Relaxed structures from a DFT study of In(NMe2)3 adsorbed on hydroxylated wurtzite ZnO(10-10), with 3.0 terminal OH, 3.0 bridging OH and 3.0 H2O per nm²

They can include metastable forms and reference structures, such as a clean host or a free molecule. Learned potentials proposed many of the starting structures, and made any amorphous part.

A slab (C6H50InN3O80Zn64), relaxed in r2SCAN+rVV10 with the first 88 atoms held:
204
Lattice="12.9027 0 0 0 10.3924 0 0 0 38" pbc="T T F"
H 1.854 4.167 5.003
H 8.318 4.17 5.008
H 1.847 9.373 5
H 8.319 9.37 5.009
H 6.069 4.037 5.57
H 12.515 4.037 5.569
H 6.075 9.238 5.571
H 12.517 9.236 5.568
O 1.286 4.003 5.761
O 5.088 4.026 5.765
O 7.744 4.007 5.762
O 11.533 4.026 5.764
O 1.282 9.206 5.76
O 5.092 9.226 5.764
O 7.747 9.205 5.763
O 11.533 9.224 5.76
H 4.942 3.122 6.176
H 11.389 3.121 6.174
H 4.946 8.321 6.171
H 11.388 8.32 6.169
H 1.544 2.453 6.562
H 7.999 2.456 6.565
H 1.546 7.647 6.561
H 8.002 7.651 6.565
O 4.84 1.925 7.349
O 11.291 1.925 7.347
Zn 1.596 5.087 7.326
Zn 8.048 5.091 7.327
O 4.841 7.121 7.347
O 11.292 7.121 7.347
Zn 1.595 10.286 7.326
Zn 8.048 10.287 7.33
Zn 4.858 0.016 7.388
Zn 11.307 0.016 7.384
O 1.598 1.899 7.387
O 8.049 1.902 7.389
Zn 4.857 5.213 7.388
Zn 11.308 5.212 7.388
O 1.599 7.095 7.386
O 8.051 7.097 7.39
Zn 3.285 2.573 8.286
Zn 6.37 2.577 8.334
Zn 9.738 2.574 8.288
Zn 12.822 2.575 8.333
O 3.223 4.545 8.29
O 9.675 4.546 8.292
Zn 3.287 7.769 8.285
Zn 6.372 7.772 8.333
Zn 9.739 7.77 8.288
Zn 12.823 7.772 8.332
O 3.223 9.742 8.289
O 9.676 9.742 8.292
O 0.008 4.541 8.365
O 6.46 4.542 8.366
O 0.007 9.737 8.365
O 6.46 9.737 8.367
O 3.217 1.942 10.145
O 9.669 1.943 10.146
O 3.217 7.139 10.144
O 9.669 7.139 10.147
O 0 1.941 10.18
O 6.451 1.942 10.181
Zn 0.002 5.164 10.217
Zn 3.221 5.161 10.169
Zn 6.453 5.164 10.218
Zn 9.673 5.161 10.171
O 0 7.138 10.18
O 6.451 7.138 10.181
Zn 0.001 10.359 10.217
Zn 3.221 10.357 10.169
Zn 6.452 10.36 10.218
Zn 9.673 10.357 10.171
Zn 1.617 2.58 11.08
Zn 4.825 2.575 11.082
Zn 8.068 2.58 11.08
Zn 11.278 2.576 11.082
O 1.624 4.546 11.136
O 4.824 4.545 11.131
O 8.075 4.546 11.136
O 11.277 4.545 11.132
Zn 1.617 7.777 11.079
Zn 4.826 7.771 11.081
Zn 8.068 7.777 11.08
Zn 11.279 7.772 11.082
O 1.623 9.742 11.136
O 4.824 9.74 11.131
O 8.075 9.743 11.136
O 11.276 9.74 11.132
O 1.591 1.958 12.949
O 8.053 1.959 12.947
O 4.839 1.963 12.954
O 11.298 1.956 12.954
Zn 1.595 5.193 12.987
Zn 4.84 5.189 12.981
Zn 8.071 5.195 12.986
Zn 11.296 5.181 12.988
O 1.594 7.163 12.955
O 4.842 7.161 12.959
O 8.053 7.163 12.954
O 11.296 7.155 12.959
Zn 1.597 10.383 12.987
Zn 4.837 10.386 12.977
Zn 8.068 10.385 12.987
Zn 11.293 10.376 12.992
Zn 3.207 2.598 13.86
Zn 6.454 2.598 13.892
Zn 9.674 2.579 13.879
Zn 12.898 2.568 13.936
O 0.003 4.55 13.933
O 3.216 4.569 13.894
O 6.457 4.573 13.919
O 9.675 4.554 13.903
Zn 3.213 7.769 13.88
Zn 6.454 7.767 13.916
Zn 9.673 7.778 13.888
Zn 12.897 7.776 13.931
O 3.224 9.744 13.9
O 6.447 9.747 13.919
O 0.003 9.754 13.943
O 9.671 9.751 13.913
Zn 3.196 0.043 15.706
Zn 6.473 0.032 15.737
O 3.19 1.981 15.702
O 9.663 1.955 15.716
Zn 3.283 5.173 15.746
O 9.655 7.145 15.731
O 3.212 7.152 15.734
O 6.46 1.976 15.759
O 12.896 1.961 15.811
Zn 6.404 5.185 15.782
Zn 9.754 5.18 15.755
Zn 12.831 5.168 15.797
O 0 7.141 15.802
O 6.454 7.17 15.803
Zn 9.755 10.385 15.77
Zn 12.826 10.381 15.817
Zn 4.828 2.634 16.679
Zn 11.257 2.61 16.735
O 1.621 4.506 16.713
O 4.838 4.55 16.712
O 8.071 4.504 16.694
O 11.281 4.524 16.739
Zn 4.819 7.716 16.724
Zn 11.266 7.811 16.711
O 1.623 9.69 16.701
O 4.832 9.69 16.658
O 8.057 9.716 16.712
O 11.28 9.714 16.739
Zn 1.605 2.507 16.822
Zn 8.08 2.497 16.784
Zn 1.613 7.697 16.779
Zn 8.086 7.72 16.79
H 1.67 5.063 17.536
H 8.115 5.055 17.521
H 4.797 10.236 17.491
H 1.669 10.27 17.533
H 8.113 10.337 17.521
H 4.717 5.68 17.919
H 11.18 5.716 17.918
H 11.152 0.561 18.002
H 3.544 1.345 18.174
O 4.542 1.425 18.172
O 1.879 1.294 18.26
O 8.329 1.347 18.288
O 1.949 6.61 18.338
O 4.574 6.581 18.347
O 8.374 6.608 18.332
O 11.034 6.621 18.326
O 10.936 1.464 18.352
H 9.929 1.432 18.481
H 3.583 6.607 18.529
H 10.053 6.634 18.521
H 7.724 1.579 19.062
H 6.141 3.788 19.059
H 1.407 6.786 19.112
H 7.827 6.797 19.099
H 2.017 1.567 19.201
H 3.451 3.754 19.339
H 7.77 3.979 19.736
C 6.748 3.631 19.958
H 7.028 9.456 19.98
H 6.19 7.891 20.104
H 1.944 3.946 20.248
In 4.888 1.25 20.284
N 6.766 2.222 20.327
C 2.987 3.598 20.319
N 4.959 9.569 20.331
C 6.237 8.915 20.512
H 3.851 7.808 20.626
N 3.028 2.189 20.685
H 6.35 4.291 20.746
H 2.928 9.31 20.793
H 3.495 4.263 21.038
C 3.896 8.843 20.997
H 8.629 2.322 21.307
C 7.591 2.02 21.51
H 6.549 8.818 21.567
H 7.604 0.964 21.79
C 2.409 1.987 21.985
H 1.351 2.288 21.957
H 4.017 8.779 22.093
H 2.443 0.932 22.266
H 7.252 2.601 22.382
H 2.884 2.567 22.793

A slab (C6H50InN3O80Zn64), relaxed in r2SCAN+rVV10 with the first 88 atoms held:
204
Lattice="12.9027 0 0 0 10.3924 0 0 0 38" pbc="T T F"
H 1.854 4.167 5.003
H 8.318 4.17 5.008
H 1.847 9.373 5
H 8.319 9.37 5.009
H 6.069 4.037 5.57
H 12.515 4.037 5.569
H 6.075 9.238 5.571
H 12.517 9.236 5.568
O 1.286 4.003 5.761
O 5.088 4.026 5.765
O 7.744 4.007 5.762
O 11.533 4.026 5.764
O 1.282 9.206 5.76
O 5.092 9.226 5.764
O 7.747 9.205 5.763
O 11.533 9.224 5.76
H 4.942 3.122 6.176
H 11.389 3.121 6.174
H 4.946 8.321 6.171
H 11.388 8.32 6.169
H 1.544 2.453 6.562
H 7.999 2.456 6.565
H 1.546 7.647 6.561
H 8.002 7.651 6.565
O 4.84 1.925 7.349
O 11.291 1.925 7.347
Zn 1.596 5.087 7.326
Zn 8.048 5.091 7.327
O 4.841 7.121 7.347
O 11.292 7.121 7.347
Zn 1.595 10.286 7.326
Zn 8.048 10.287 7.33
Zn 4.858 0.016 7.388
Zn 11.307 0.016 7.384
O 1.598 1.899 7.387
O 8.049 1.902 7.389
Zn 4.857 5.213 7.388
Zn 11.308 5.212 7.388
O 1.599 7.095 7.386
O 8.051 7.097 7.39
Zn 3.285 2.573 8.286
Zn 6.37 2.577 8.334
Zn 9.738 2.574 8.288
Zn 12.822 2.575 8.333
O 3.223 4.545 8.29
O 9.675 4.546 8.292
Zn 3.287 7.769 8.285
Zn 6.372 7.772 8.333
Zn 9.739 7.77 8.288
Zn 12.823 7.772 8.332
O 3.223 9.742 8.289
O 9.676 9.742 8.292
O 0.008 4.541 8.365
O 6.46 4.542 8.366
O 0.007 9.737 8.365
O 6.46 9.737 8.367
O 3.217 1.942 10.145
O 9.669 1.943 10.146
O 3.217 7.139 10.144
O 9.669 7.139 10.147
O 0 1.941 10.18
O 6.451 1.942 10.181
Zn 0.002 5.164 10.217
Zn 3.221 5.161 10.169
Zn 6.453 5.164 10.218
Zn 9.673 5.161 10.171
O 0 7.138 10.18
O 6.451 7.138 10.181
Zn 0.001 10.359 10.217
Zn 3.221 10.357 10.169
Zn 6.452 10.36 10.218
Zn 9.673 10.357 10.171
Zn 1.617 2.58 11.08
Zn 4.825 2.575 11.082
Zn 8.068 2.58 11.08
Zn 11.278 2.576 11.082
O 1.624 4.546 11.136
O 4.824 4.545 11.131
O 8.075 4.546 11.136
O 11.277 4.545 11.132
Zn 1.617 7.777 11.079
Zn 4.826 7.771 11.081
Zn 8.068 7.777 11.08
Zn 11.279 7.772 11.082
O 1.623 9.742 11.136
O 4.824 9.74 11.131
O 8.075 9.743 11.136
O 11.276 9.74 11.132
O 1.598 1.963 12.955
O 4.84 1.967 12.959
O 8.045 1.964 12.954
O 11.295 1.959 12.958
Zn 1.598 5.189 12.988
Zn 4.842 5.183 12.984
Zn 8.07 5.19 12.988
Zn 11.294 5.18 12.989
O 1.592 7.159 12.951
O 4.845 7.156 12.957
O 8.057 7.159 12.951
O 11.296 7.154 12.957
Zn 1.597 10.388 12.982
Zn 4.841 10.391 12.973
Zn 8.07 10.389 12.984
Zn 11.293 10.379 12.988
Zn 3.214 2.598 13.88
Zn 6.448 2.596 13.918
Zn 9.668 2.58 13.885
Zn 12.899 2.571 13.934
O 0.002 4.55 13.933
O 3.217 4.568 13.899
O 6.459 4.571 13.926
O 9.675 4.554 13.908
Zn 3.212 7.766 13.867
Zn 6.458 7.765 13.909
Zn 9.674 7.777 13.886
Zn 12.897 7.776 13.924
O 3.225 9.742 13.885
O 6.448 9.745 13.91
O 0.003 9.755 13.934
O 9.673 9.751 13.905
Zn 3.196 0.045 15.683
Zn 6.479 0.035 15.724
O 3.199 1.984 15.727
O 9.652 1.961 15.727
O 3.206 7.147 15.72
O 9.66 7.141 15.727
O 6.441 1.978 15.791
O 12.898 1.963 15.812
Zn 3.295 5.166 15.755
Zn 6.402 5.172 15.795
Zn 9.751 5.176 15.761
Zn 12.83 5.169 15.796
O 12.901 7.141 15.794
O 6.463 7.162 15.794
Zn 9.761 10.391 15.757
Zn 12.829 10.383 15.804
O 4.832 9.695 16.637
Zn 11.255 2.611 16.734
O 1.619 4.512 16.719
O 4.84 4.544 16.72
O 8.073 4.5 16.715
O 11.283 4.524 16.741
Zn 4.819 7.714 16.679
Zn 11.267 7.813 16.703
O 1.625 9.69 16.678
O 8.065 9.713 16.682
O 11.284 9.717 16.73
Zn 1.604 2.517 16.822
Zn 8.067 2.494 16.81
Zn 4.818 2.634 16.767
Zn 1.611 7.7 16.764
Zn 8.091 7.726 16.78
H 4.788 10.305 17.44
H 1.673 5.069 17.539
H 8.122 5.061 17.535
H 1.67 10.283 17.505
H 8.152 10.353 17.485
H 11.191 5.723 17.918
H 11.174 0.549 17.977
H 4.734 5.723 17.998
O 1.891 1.273 18.238
H 3.535 1.268 18.211
O 4.54 1.316 18.205
O 8.361 1.307 18.275
O 10.966 1.448 18.347
O 1.955 6.637 18.338
O 4.568 6.646 18.348
O 8.395 6.624 18.327
O 11.048 6.629 18.324
H 9.964 1.41 18.487
H 10.066 6.644 18.519
H 3.572 6.655 18.523
H 7.718 1.237 19.052
H 1.405 6.809 19.106
H 7.845 6.786 19.098
H 1.945 1.389 19.211
H 6.077 9.488 19.185
H 3.345 9.592 19.609
H 7.717 9.301 19.831
H 7.109 3.784 19.854
H 6.362 5.387 19.98
C 6.706 9.677 20.061
In 4.896 1.724 20.305
N 5.062 3.782 20.334
N 6.755 0.708 20.359
C 6.378 4.376 20.416
H 1.863 9.541 20.572
C 2.919 9.853 20.584
H 4.071 5.602 20.684
N 3.024 0.892 20.828
H 3.078 4.155 20.908
H 6.315 9.065 20.89
C 4.081 4.567 21.055
H 8.631 0.619 21.314
H 3.426 9.236 21.346
H 6.759 4.484 21.448
C 7.603 0.951 21.518
H 7.641 2.019 21.744
C 2.463 1.217 22.13
H 4.267 4.623 22.143
H 1.396 0.955 22.164
H 2.546 2.287 22.33
H 7.266 0.422 22.423
H 2.948 0.68 22.963

A slab (C6H50InN3O80Zn64), relaxed in r2SCAN+rVV10 with the first 88 atoms held:
204
Lattice="12.9027 0 0 0 10.3924 0 0 0 38" pbc="T T F"
H 1.854 4.167 5.003
H 8.318 4.17 5.008
H 1.847 9.373 5
H 8.319 9.37 5.009
H 6.069 4.037 5.57
H 12.515 4.037 5.569
H 6.075 9.238 5.571
H 12.517 9.236 5.568
O 1.286 4.003 5.761
O 5.088 4.026 5.765
O 7.744 4.007 5.762
O 11.533 4.026 5.764
O 1.282 9.206 5.76
O 5.092 9.226 5.764
O 7.747 9.205 5.763
O 11.533 9.224 5.76
H 4.942 3.122 6.176
H 11.389 3.121 6.174
H 4.946 8.321 6.171
H 11.388 8.32 6.169
H 1.544 2.453 6.562
H 7.999 2.456 6.565
H 1.546 7.647 6.561
H 8.002 7.651 6.565
O 4.84 1.925 7.349
O 11.291 1.925 7.347
Zn 1.596 5.087 7.326
Zn 8.048 5.091 7.327
O 4.841 7.121 7.347
O 11.292 7.121 7.347
Zn 1.595 10.286 7.326
Zn 8.048 10.287 7.33
Zn 4.858 0.016 7.388
Zn 11.307 0.016 7.384
O 1.598 1.899 7.387
O 8.049 1.902 7.389
Zn 4.857 5.213 7.388
Zn 11.308 5.212 7.388
O 1.599 7.095 7.386
O 8.051 7.097 7.39
Zn 3.285 2.573 8.286
Zn 6.37 2.577 8.334
Zn 9.738 2.574 8.288
Zn 12.822 2.575 8.333
O 3.223 4.545 8.29
O 9.675 4.546 8.292
Zn 3.287 7.769 8.285
Zn 6.372 7.772 8.333
Zn 9.739 7.77 8.288
Zn 12.823 7.772 8.332
O 3.223 9.742 8.289
O 9.676 9.742 8.292
O 0.008 4.541 8.365
O 6.46 4.542 8.366
O 0.007 9.737 8.365
O 6.46 9.737 8.367
O 3.217 1.942 10.145
O 9.669 1.943 10.146
O 3.217 7.139 10.144
O 9.669 7.139 10.147
O 0 1.941 10.18
O 6.451 1.942 10.181
Zn 0.002 5.164 10.217
Zn 3.221 5.161 10.169
Zn 6.453 5.164 10.218
Zn 9.673 5.161 10.171
O 0 7.138 10.18
O 6.451 7.138 10.181
Zn 0.001 10.359 10.217
Zn 3.221 10.357 10.169
Zn 6.452 10.36 10.218
Zn 9.673 10.357 10.171
Zn 1.617 2.58 11.08
Zn 4.825 2.575 11.082
Zn 8.068 2.58 11.08
Zn 11.278 2.576 11.082
O 1.624 4.546 11.136
O 4.824 4.545 11.131
O 8.075 4.546 11.136
O 11.277 4.545 11.132
Zn 1.617 7.777 11.079
Zn 4.826 7.771 11.081
Zn 8.068 7.777 11.08
Zn 11.279 7.772 11.082
O 1.623 9.742 11.136
O 4.824 9.74 11.131
O 8.075 9.743 11.136
O 11.276 9.74 11.132
O 1.601 7.155 12.944
O 8.048 7.162 12.947
Zn 1.609 0.007 12.979
Zn 4.849 0.005 12.977
Zn 8.045 0 12.993
O 1.635 1.974 12.977
O 4.839 1.973 12.978
O 8.027 1.968 12.965
O 11.294 1.961 12.951
Zn 1.612 5.185 12.985
Zn 4.841 5.179 12.987
Zn 8.061 5.191 12.985
Zn 11.292 5.184 12.982
O 4.846 7.158 12.955
O 11.291 7.152 12.951
Zn 11.281 10.382 12.974
Zn 0.004 2.585 13.896
Zn 9.662 2.585 13.865
O 3.217 4.54 13.894
O 0.004 4.558 13.92
O 6.46 4.551 13.912
O 9.674 4.555 13.895
Zn 3.215 7.799 13.851
Zn 6.455 7.803 13.898
Zn 9.668 7.775 13.874
Zn 12.901 7.765 13.906
O 9.666 9.746 13.883
O 12.901 9.741 13.882
O 3.227 9.775 13.898
Zn 3.242 2.572 13.965
Zn 6.437 2.575 13.975
O 6.44 9.782 13.958
Zn 3.289 0.029 15.73
O 9.668 1.958 15.707
Zn 3.274 5.193 15.723
Zn 9.758 5.172 15.746
O 9.668 7.136 15.715
O 3.195 7.16 15.688
Zn 9.751 10.386 15.726
Zn 12.811 10.379 15.725
Zn 6.371 0.03 15.83
O 0.005 1.956 15.763
Zn 6.42 5.199 15.757
Zn 12.834 5.166 15.784
O 12.894 7.135 15.777
O 6.476 7.176 15.765
O 3.286 1.993 15.873
O 6.401 2 15.882
Zn 4.821 7.809 16.606
O 1.602 9.683 16.595
O 8.069 9.706 16.649
Zn 11.274 2.612 16.689
O 1.614 4.483 16.702
O 8.082 4.488 16.684
O 11.288 4.522 16.736
O 4.838 4.652 16.677
Zn 1.616 7.694 16.736
Zn 11.27 7.812 16.683
O 4.801 9.727 16.738
O 11.287 9.721 16.7
Zn 1.606 2.475 16.789
Zn 8.091 2.476 16.796
Zn 8.089 7.716 16.754
Zn 4.848 2.711 16.944
H 1.534 10.244 17.42
H 8.211 10.312 17.449
H 1.666 5.052 17.515
H 8.131 5.056 17.5
H 4.736 5.815 17.812
H 11.241 0.518 17.876
H 11.189 5.725 17.904
H 4.197 10.002 18.044
O 1.604 1.245 18.303
O 8.502 1.312 18.264
O 11.096 1.413 18.306
O 1.945 6.621 18.303
O 8.374 6.59 18.3
O 11.038 6.63 18.313
O 4.618 6.707 18.28
H 10.097 1.398 18.48
H 10.056 6.636 18.501
H 3.641 6.731 18.49
H 2.89 0.335 18.768
H 6.114 4.556 18.838
H 0.859 1.333 18.907
H 3.568 4.483 18.855
H 7.856 1.097 18.999
N 4.891 2.814 19.008
H 6.473 9.056 18.953
O 3.714 10.184 18.955
H 1.382 6.797 19.061
H 7.801 6.758 19.053
H 6.994 3.055 19.196
H 2.796 2.94 19.284
C 3.681 3.561 19.427
C 6.076 3.613 19.39
H 8.11 9.07 19.639
C 7.052 9.291 19.851
N 6.898 0.302 20.205
In 4.92 1.015 20.224
H 3.732 3.83 20.489
H 6.051 3.867 20.46
H 6.727 8.6 20.647
H 8.71 0.4 21.274
C 7.64 0.601 21.426
H 2.744 9.774 21.565
H 7.539 1.658 21.686
N 3.699 1.227 21.878
H 7.313 0.005 22.292
C 3.079 0.019 22.386
H 4.618 2.986 22.578
H 2.193 0.274 22.988
C 4.158 2.07 22.962
H 3.739 9.809 23.036
H 4.892 1.584 23.63
H 3.31 2.374 23.593

A slab (C6H50InN3O80Zn64), relaxed in r2SCAN+rVV10 with the first 88 atoms held:
204
Lattice="12.9027 0 0 0 10.3924 0 0 0 38" pbc="T T F"
H 1.854 4.167 5.003
H 8.318 4.17 5.008
H 1.847 9.373 5
H 8.319 9.37 5.009
H 6.069 4.037 5.57
H 12.515 4.037 5.569
H 6.075 9.238 5.571
H 12.517 9.236 5.568
O 1.286 4.003 5.761
O 5.088 4.026 5.765
O 7.744 4.007 5.762
O 11.533 4.026 5.764
O 1.282 9.206 5.76
O 5.092 9.226 5.764
O 7.747 9.205 5.763
O 11.533 9.224 5.76
H 4.942 3.122 6.176
H 11.389 3.121 6.174
H 4.946 8.321 6.171
H 11.388 8.32 6.169
H 1.544 2.453 6.562
H 7.999 2.456 6.565
H 1.546 7.647 6.561
H 8.002 7.651 6.565
O 4.84 1.925 7.349
O 11.291 1.925 7.347
Zn 1.596 5.087 7.326
Zn 8.048 5.091 7.327
O 4.841 7.121 7.347
O 11.292 7.121 7.347
Zn 1.595 10.286 7.326
Zn 8.048 10.287 7.33
Zn 4.858 0.016 7.388
Zn 11.307 0.016 7.384
O 1.598 1.899 7.387
O 8.049 1.902 7.389
Zn 4.857 5.213 7.388
Zn 11.308 5.212 7.388
O 1.599 7.095 7.386
O 8.051 7.097 7.39
Zn 3.285 2.573 8.286
Zn 6.37 2.577 8.334
Zn 9.738 2.574 8.288
Zn 12.822 2.575 8.333
O 3.223 4.545 8.29
O 9.675 4.546 8.292
Zn 3.287 7.769 8.285
Zn 6.372 7.772 8.333
Zn 9.739 7.77 8.288
Zn 12.823 7.772 8.332
O 3.223 9.742 8.289
O 9.676 9.742 8.292
O 0.008 4.541 8.365
O 6.46 4.542 8.366
O 0.007 9.737 8.365
O 6.46 9.737 8.367
O 3.217 1.942 10.145
O 9.669 1.943 10.146
O 3.217 7.139 10.144
O 9.669 7.139 10.147
O 0 1.941 10.18
O 6.451 1.942 10.181
Zn 0.002 5.164 10.217
Zn 3.221 5.161 10.169
Zn 6.453 5.164 10.218
Zn 9.673 5.161 10.171
O 0 7.138 10.18
O 6.451 7.138 10.181
Zn 0.001 10.359 10.217
Zn 3.221 10.357 10.169
Zn 6.452 10.36 10.218
Zn 9.673 10.357 10.171
Zn 1.617 2.58 11.08
Zn 4.825 2.575 11.082
Zn 8.068 2.58 11.08
Zn 11.278 2.576 11.082
O 1.624 4.546 11.136
O 4.824 4.545 11.131
O 8.075 4.546 11.136
O 11.277 4.545 11.132
Zn 1.617 7.777 11.079
Zn 4.826 7.771 11.081
Zn 8.068 7.777 11.08
Zn 11.279 7.772 11.082
O 1.623 9.742 11.136
O 4.824 9.74 11.131
O 8.075 9.743 11.136
O 11.276 9.74 11.132
O 11.284 7.149 12.947
O 8.041 7.151 12.938
Zn 8.059 0 12.983
O 1.61 1.965 12.958
O 4.838 1.967 12.959
O 8.05 1.966 12.953
O 11.294 1.963 12.955
Zn 1.618 5.188 13
Zn 4.828 5.174 13
Zn 8.05 5.184 12.993
Zn 11.3 5.178 12.989
O 4.822 7.147 12.96
O 1.618 7.157 12.959
Zn 1.621 10.382 12.989
Zn 4.843 10.385 12.975
Zn 11.283 10.384 12.975
Zn 9.653 7.781 13.848
Zn 0.001 2.59 13.899
Zn 3.224 2.621 13.879
Zn 6.448 2.582 13.921
Zn 9.668 2.584 13.874
O 0.008 4.563 13.949
O 6.448 4.555 13.935
O 9.675 4.553 13.897
Zn 3.226 7.742 13.943
Zn 6.438 7.776 13.893
Zn 12.9 7.768 13.877
O 3.235 9.716 13.873
O 12.897 9.746 13.891
O 6.456 9.755 13.909
O 9.67 9.754 13.902
O 3.213 4.592 13.974
Zn 3.353 0 15.692
Zn 9.74 0.01 15.743
Zn 12.804 0.017 15.732
O 3.24 1.961 15.712
O 9.668 1.973 15.728
Zn 9.746 5.18 15.739
O 9.64 7.144 15.692
O 12.877 7.132 15.747
O 6.446 7.167 15.747
O 6.466 1.944 15.789
O 12.874 1.986 15.781
Zn 6.355 5.204 15.801
Zn 12.873 5.157 15.829
O 3.186 7.157 15.843
Zn 6.404 10.364 15.768
Zn 3.282 5.179 15.876
O 1.631 9.79 16.521
Zn 11.234 7.842 16.582
Zn 1.631 2.463 16.712
Zn 4.84 2.619 16.7
Zn 11.261 2.656 16.707
O 8.069 4.518 16.687
Zn 8.046 7.678 16.744
Zn 1.57 7.8 16.672
O 4.848 9.735 16.717
O 8.081 9.698 16.69
O 11.284 9.743 16.714
Zn 8.072 2.516 16.761
O 1.609 4.474 16.797
O 4.846 4.512 16.761
O 11.278 4.57 16.765
Zn 4.86 7.812 16.819
H 1.669 10.304 17.379
H 8.139 5.082 17.504
H 8.126 10.243 17.516
H 4.771 0.479 17.825
H 1.625 4.705 17.811
H 11.193 0.545 17.898
H 11.18 5.774 17.859
H 5.007 5.895 18.135
O 1.928 1.303 18.258
O 4.619 1.37 18.296
O 8.402 1.439 18.33
O 11.049 1.443 18.323
O 8.422 6.636 18.321
O 11.066 6.684 18.294
O 5.058 6.819 18.441
H 3.641 1.357 18.47
H 10.064 1.455 18.513
H 10.088 6.714 18.52
H 12.848 7.704 18.506
O 0.908 7.819 18.524
H 1.303 1.368 18.985
H 7.717 6.73 18.97
H 7.83 1.604 19.084
H 0.338 3.114 19.221
H 3.059 9.299 19.233
H 2.896 3.086 19.411
N 1.637 4.779 19.455
H 3.735 4.63 19.585
H 12.437 4.627 19.602
H 4.152 7.211 19.611
C 0.426 4.033 19.815
C 2.845 4.071 19.885
In 1.524 6.745 20.202
C 3.49 9.071 20.209
H 4.497 9.496 20.254
N 3.538 7.611 20.403
H 0.4 3.741 20.875
H 12.867 9.236 20.876
H 2.879 3.906 20.974
H 2.872 9.535 20.981
H 11.479 8.167 21.133
C 12.435 8.508 21.567
C 4.154 7.264 21.692
H 4.271 6.182 21.76
N 0.468 7.43 21.835
H 5.142 7.726 21.779
H 11.86 5.995 22.358
H 3.524 7.608 22.515
H 12.193 9.038 22.5
C 12.792 6.452 22.735
H 0.597 5.644 22.94
H 12.546 6.922 23.699
